Relaxed structures from a DFT study of self-trapped holes (a peroxide at charge +2) in amorphous Ga-Zn oxide (Ga:Zn = 1:5)

They can include metastable forms and reference structures, such as a clean host or a free molecule. Learned potentials proposed many of the starting structures, and made any amorphous part.

A periodic cell (Ga12O78Zn60, charge +2), relaxed in r2SCAN:
150
Lattice="12.4633 0 0 0 12.4633 0 0 0 12.4633" pbc="T T T"
O 7.237 3.293 0.08
O 2.172 4.443 0.07
O 6.319 0.071 0.524
O 7.337 7.098 0.554
O 2.967 11.791 0.823
Zn 0.443 4.97 0.92
O 0.255 9.245 0.894
O 5.201 9.578 0.923
O 3.423 6.827 1.012
Zn 12.001 7.428 1.001
O 4.6 2.704 1.138
Zn 7.279 9.169 1.142
Zn 10.765 9.918 1.141
Zn 2.695 2.893 1.197
O 11.88 3.399 1.171
O 10.096 7.977 1.195
Zn 7.396 1.532 1.253
Zn 9.954 3.756 1.427
Zn 4.866 11.595 1.454
Zn 10.318 0.438 1.56
Ga 4.29 8.255 1.831
O 12.245 0.642 1.929
Zn 1.752 0.249 2.04
O 9.221 1.972 1.994
Zn 6.759 6.158 2.119
Zn 1.51 9.67 2.2
O 0.425 6.346 2.38
Zn 2.35 6.355 2.635
O 10.445 11.135 2.61
O 2.033 2.052 2.812
Zn 0.083 2.443 2.758
O 10.003 5.102 2.813
Zn 5.403 3.063 2.905
Zn 9.672 7.007 2.898
O 2.813 8.499 2.909
O 5.535 7.567 2.982
O 7.839 9.462 2.959
O 6.858 1.704 3.124
O 6.108 4.799 3.245
O 1.348 11.188 3.308
O 4.724 11.53 3.391
Zn 12.03 11.95 3.556
O 2.969 5.006 3.839
O 7.97 6.712 3.849
Zn 9.566 9.825 3.781
Zn 8.644 1.944 3.942
Ga 6.953 8.234 3.976
Zn 5.599 0.677 4.102
O 11.325 2.749 4.154
Zn 12.218 6.85 4.208
O 10.709 8.127 4.161
Zn 2.974 11.365 4.312
Ga 10.495 4.357 4.424
Zn 4.714 5.554 4.437
Zn 2.822 2.195 4.611
O 4.753 2.492 4.721
Zn 7.549 4.975 4.653
Zn 3.033 8.133 4.851
O 8.861 3.658 5.079
O 1.43 7.061 5.146
Zn 5.412 10.471 5.145
O 11.928 0.171 5.39
Zn 1.78 5.019 5.395
O 11.483 5.46 5.513
O 3.567 9.879 5.455
O 2.69 0.372 5.571
O 8.925 0.875 5.655
O 4.363 6.996 5.654
O 6.589 8.897 5.665
O 9.615 10.149 5.743
Zn 12.13 2.238 5.822
O 1.491 3.089 5.774
Zn 10.198 11.95 5.813
O 5.864 12.236 5.785
O 6.179 4.876 6.115
Zn 10.519 8.315 6.095
Zn 5.629 2.915 6.483
Zn 1.024 12.34 6.473
Zn 7.447 0.175 6.804
Zn 4.237 0.264 6.809
Zn 9.119 2.598 6.783
Ga 5.679 7.506 6.755
O 6.772 5.97 6.984
Zn 1.163 7.27 7.042
Zn 8.175 9.504 6.963
O 11.001 3.017 7.294
Zn 3.052 9.931 7.315
O 7.252 2.119 7.443
Zn 11.738 4.923 7.429
O 11.904 8.175 7.386
Zn 2.237 2.541 7.484
O 1.37 5.341 7.453
O 4.197 2.075 7.56
O 9.044 7.879 7.649
O 1.34 10.912 7.748
O 7.406 10.986 7.883
O 0.937 1.202 8.039
O 4.291 11.215 8.005
O 2.419 8.307 8.171
O 5.607 8.529 8.306
O 4.332 5.736 8.491
Zn 0.578 9.375 8.495
Ga 5.813 10.432 8.608
Ga 2.621 5.162 8.784
Zn 11.804 2.051 8.853
Zn 8.129 6.815 8.959
Zn 10.717 7.641 8.951
Zn 1.796 12.204 9.111
O 11.429 5.78 9.172
Zn 3.947 7.617 9.168
Zn 7.096 1.967 9.344
O 2.568 3.402 9.346
O 10.671 0.537 9.374
Zn 4.021 1.955 9.501
Zn 5.504 4.754 9.559
O 8.825 2.908 9.995
O 12.351 8.567 10.064
O 3.225 0.416 10.213
O 7.281 5.5 10.165
O 5.577 2.856 10.257
O 2.281 6.179 10.34
O 7.779 0.456 10.443
Zn 0.447 6.749 10.352
O 9.266 7.653 10.448
O 5.736 10.745 10.441
Ga 9.446 1.242 10.551
O 12.103 3.065 10.567
Zn 11.147 4.744 10.835
Zn 11.47 12.019 10.827
O 0.929 11.554 10.927
Zn 1.547 3.302 10.972
O 4.62 7.614 11.004
Zn 9.312 9.415 11.108
Ga 8.193 4.134 11.192
Zn 5.069 9.356 11.475
Zn 0.251 9.758 11.499
Ga 6.968 11.668 11.507
O 4.915 5.03 11.62
Zn 6.185 6.608 11.563
O 10.792 10.426 11.704
Ga 2.332 0.097 11.76
Ga 3.277 5.9 11.913
O 12.112 6.133 12.006
O 10.469 0.887 12.076
Ga 5.451 3.313 12.134
O 9.593 4.872 12.121
O 7.901 10.182 12.109
O 1.621 1.741 12.276
Zn 12.087 1.972 12.337
Zn 9.27 6.833 12.28

A periodic cell (Ga12O78Zn60, charge +2), relaxed in HSE06:
150
Lattice="12.4633 0 0 0 12.4633 0 0 0 12.4633" pbc="T T T"
O 7.231 3.298 0.077
O 2.17 4.435 0.075
O 6.316 0.067 0.521
O 7.329 7.1 0.551
O 2.96 11.8 0.809
Zn 0.438 4.966 0.916
O 0.265 9.234 0.888
O 5.182 9.579 0.914
O 3.426 6.825 1.001
Zn 12.005 7.42 0.999
O 4.607 2.714 1.133
Zn 7.264 9.173 1.143
Zn 10.778 9.899 1.145
Zn 2.702 2.877 1.188
O 11.874 3.398 1.174
O 10.103 7.966 1.199
Zn 7.386 1.533 1.258
Zn 9.952 3.755 1.438
Zn 4.856 11.597 1.45
Zn 10.323 0.435 1.56
Ga 4.289 8.248 1.82
O 12.242 0.64 1.939
Zn 1.743 0.249 2.031
O 9.218 1.96 1.996
Zn 6.756 6.17 2.128
Zn 1.516 9.664 2.197
O 0.428 6.34 2.378
Zn 2.352 6.355 2.634
O 10.457 11.125 2.608
O 2.034 2.049 2.806
Zn 0.082 2.437 2.754
O 9.998 5.098 2.826
Zn 5.409 3.068 2.908
Zn 9.677 7.006 2.909
O 2.818 8.487 2.897
O 5.549 7.592 2.961
O 7.847 9.463 2.957
O 6.854 1.705 3.126
O 6.109 4.803 3.249
O 1.359 11.184 3.296
O 4.723 11.537 3.388
Zn 12.041 11.937 3.555
O 2.97 5.011 3.844
O 7.967 6.72 3.844
Zn 9.57 9.83 3.785
Zn 8.638 1.941 3.943
Ga 6.959 8.241 3.966
Zn 5.595 0.679 4.107
O 11.338 2.755 4.159
Zn 12.224 6.848 4.21
O 10.716 8.126 4.166
Zn 2.977 11.361 4.314
Ga 10.501 4.352 4.427
Zn 4.711 5.533 4.452
Zn 2.817 2.186 4.609
Zn 7.555 4.979 4.644
O 4.75 2.488 4.72
Zn 3.043 8.133 4.843
O 8.865 3.659 5.073
O 1.438 7.061 5.143
Zn 5.409 10.476 5.146
O 11.932 0.163 5.39
Zn 1.775 5.016 5.394
O 11.491 5.452 5.508
O 3.568 9.878 5.454
O 2.689 0.365 5.573
O 4.387 7.007 5.634
O 8.925 0.873 5.663
O 6.598 8.9 5.652
O 9.624 10.157 5.745
Zn 12.132 2.242 5.825
O 1.497 3.086 5.778
Zn 10.206 11.96 5.834
O 5.866 12.237 5.786
O 6.193 4.889 6.118
Zn 10.531 8.335 6.099
Zn 5.625 2.908 6.487
Zn 1.025 12.333 6.477
Ga 5.696 7.513 6.736
Zn 7.443 0.178 6.808
Zn 4.238 0.26 6.809
Zn 9.11 2.601 6.775
O 6.738 5.951 6.978
Zn 1.176 7.263 7.036
Zn 8.185 9.508 6.962
O 10.997 3.02 7.295
Zn 3.056 9.939 7.316
Zn 11.736 4.924 7.43
O 11.92 8.177 7.378
O 7.247 2.119 7.453
Zn 2.234 2.534 7.487
O 1.371 5.339 7.461
O 4.191 2.07 7.563
O 9.055 7.886 7.658
O 1.346 10.913 7.754
O 7.413 10.983 7.886
O 0.924 1.203 8.035
O 4.31 11.206 7.998
O 2.429 8.305 8.164
O 5.623 8.526 8.287
O 4.319 5.723 8.5
Zn 0.599 9.36 8.487
Ga 5.824 10.426 8.605
Ga 2.613 5.159 8.795
Zn 11.788 2.045 8.852
Zn 10.732 7.651 8.947
Zn 8.15 6.832 8.987
Zn 1.769 12.213 9.118
O 11.424 5.787 9.172
Zn 3.965 7.609 9.151
O 2.56 3.402 9.348
O 10.657 0.533 9.379
Zn 7.098 1.973 9.358
Zn 4.015 1.959 9.503
Zn 5.504 4.762 9.57
O 8.82 2.906 10.014
O 12.363 8.572 10.062
O 3.213 0.417 10.209
O 7.281 5.503 10.174
O 5.57 2.858 10.262
O 2.274 6.165 10.349
Zn 0.444 6.753 10.358
O 5.739 10.747 10.432
O 7.78 0.457 10.452
O 9.273 7.668 10.456
Ga 9.442 1.24 10.557
O 12.097 3.067 10.566
Zn 11.141 4.75 10.833
Zn 11.452 12.012 10.832
O 0.917 11.561 10.927
Zn 1.54 3.299 10.973
O 4.625 7.629 10.988
Zn 9.297 9.433 11.109
Ga 8.189 4.138 11.198
Zn 5.048 9.372 11.471
Zn 0.248 9.762 11.499
Ga 6.958 11.671 11.505
O 4.909 5.033 11.623
Zn 6.173 6.614 11.565
O 10.79 10.42 11.71
Ga 2.325 0.098 11.75
Ga 3.267 5.885 11.917
O 12.114 6.126 12.005
O 10.471 0.885 12.072
Ga 5.452 3.322 12.132
O 9.586 4.874 12.119
O 7.885 10.187 12.107
O 1.615 1.736 12.272
Zn 12.08 1.985 12.334
Zn 9.259 6.835 12.282

A periodic cell (Ga12O78Zn60, charge +1, net moment 1 μB), relaxed in HSE06:
150
Lattice="12.4633 0 0 0 12.4633 0 0 0 12.4633" pbc="T T T"
O 7.271 3.259 0.147
O 2.159 4.34 0.113
O 7.289 7.035 0.475
O 6.417 12.461 0.616
O 2.963 11.802 0.815
O 5.17 9.572 0.897
Zn 0.471 4.908 0.977
O 3.276 6.905 0.978
Zn 11.947 7.323 1.05
O 0.226 9.144 0.951
Zn 7.223 9.036 1.109
O 4.628 2.575 1.153
Zn 2.736 2.757 1.172
O 11.849 3.375 1.189
O 10.059 7.901 1.207
Zn 10.763 9.823 1.17
Zn 7.409 1.552 1.288
Zn 4.851 11.559 1.404
Zn 9.938 3.772 1.463
Zn 10.301 0.408 1.555
Ga 4.267 8.25 1.784
Zn 6.561 6.045 1.915
Zn 1.707 0.199 2.022
O 12.212 0.594 1.957
O 9.253 1.96 2.029
Zn 1.48 9.528 2.266
O 0.454 6.299 2.432
O 10.426 11.098 2.587
Zn 2.384 6.366 2.689
O 1.96 2.02 2.782
Zn 0.019 2.395 2.76
O 5.589 7.562 2.848
Zn 5.402 3.058 2.887
O 10.018 5.123 2.857
O 7.865 9.351 2.899
Zn 9.597 7.01 2.978
O 2.874 8.475 2.98
O 6.885 1.715 3.161
O 6.131 4.791 3.202
O 1.322 11.106 3.278
O 4.69 11.484 3.358
Zn 12.022 11.883 3.546
Zn 9.524 9.826 3.753
Zn 5.559 0.647 3.995
Zn 8.657 1.993 3.962
O 3.014 5.102 3.966
Ga 6.933 8.171 3.951
O 8.021 6.743 4.125
O 10.772 8.155 4.148
O 11.3 2.758 4.178
Zn 12.258 6.841 4.241
Zn 2.928 11.268 4.306
Ga 10.503 4.377 4.461
Zn 2.71 2.136 4.571
O 4.625 2.334 4.574
Zn 4.781 5.406 4.614
Zn 7.495 4.972 4.702
Zn 3.156 8.056 4.923
Zn 5.406 10.559 5.032
O 8.878 3.699 5.126
O 1.464 7.11 5.221
O 11.931 0.176 5.357
O 2.577 0.315 5.486
Zn 1.749 5.024 5.45
O 11.56 5.432 5.539
O 3.615 9.859 5.496
O 4.7 7.096 5.637
O 6.68 9.131 5.555
O 8.887 0.92 5.681
O 9.658 10.25 5.689
Zn 12.12 2.242 5.83
O 1.467 3.092 5.776
Zn 10.196 12.062 5.795
O 5.806 12.314 5.768
O 6.028 4.524 5.971
Zn 10.618 8.459 6.048
Zn 5.573 2.694 6.326
Zn 0.972 12.29 6.494
Zn 4.118 0.326 6.68
Zn 7.376 0.273 6.811
Zn 9.089 2.634 6.823
Ga 5.783 7.976 6.781
Zn 8.171 9.778 6.867
Zn 1.141 7.257 7.108
O 11.006 2.998 7.328
Zn 3.117 9.904 7.365
O 4.136 2.098 7.521
O 7.242 2.135 7.509
Zn 2.195 2.554 7.499
Zn 11.784 4.874 7.478
O 1.404 5.332 7.515
O 11.866 8.208 7.451
Zn 5.845 5.334 7.637
O 7.03 6.88 7.598
O 9.179 8.174 7.554
O 1.326 10.874 7.744
O 7.271 11.091 7.894
O 0.946 1.165 8.018
O 4.055 11.484 8.079
O 2.349 8.307 8.229
O 5.136 8.983 8.16
O 4.308 5.826 8.517
Zn 0.618 9.372 8.585
Ga 5.626 10.742 8.646
Ga 2.682 5.139 8.849
Zn 11.82 1.979 8.864
Zn 2.013 12.165 9.007
Zn 10.837 7.602 9.066
O 11.493 5.751 9.217
Zn 8.07 6.916 9.159
Zn 3.916 7.655 9.213
O 10.697 0.46 9.382
Zn 7.08 2.013 9.429
O 2.54 3.389 9.352
Zn 4.063 2.023 9.484
O 8.865 2.844 10.05
O 12.408 8.508 10.138
O 3.157 0.533 10.25
O 7.416 5.423 10.245
O 7.83 0.379 10.433
O 2.37 6.133 10.418
Zn 0.543 6.701 10.445
O 9.325 7.688 10.407
Ga 9.47 1.173 10.546
O 5.571 2.576 10.453
O 5.59 10.94 10.472
O 12.101 3.019 10.57
Zn 11.515 11.96 10.837
Zn 11.164 4.705 10.874
O 4.794 7.659 10.917
O 0.945 11.453 10.948
Zn 1.553 3.197 10.982
Zn 9.266 9.448 11.125
Ga 8.204 4.078 11.232
Zn 6.149 6.383 11.352
Zn 5.293 9.351 11.431
Ga 6.936 11.697 11.516
Zn 0.264 9.712 11.578
Ga 2.299 0.054 11.745
O 10.771 10.38 11.739
O 7.673 10.017 11.949
O 4.947 5.014 12.041
Ga 3.282 5.763 12.02
O 12.16 6.063 12.047
O 10.485 0.817 12.072
Ga 5.475 3.251 12.147
O 9.62 4.835 12.153
O 1.558 1.67 12.305
Zn 12.046 1.966 12.346
Zn 9.182 6.771 12.284
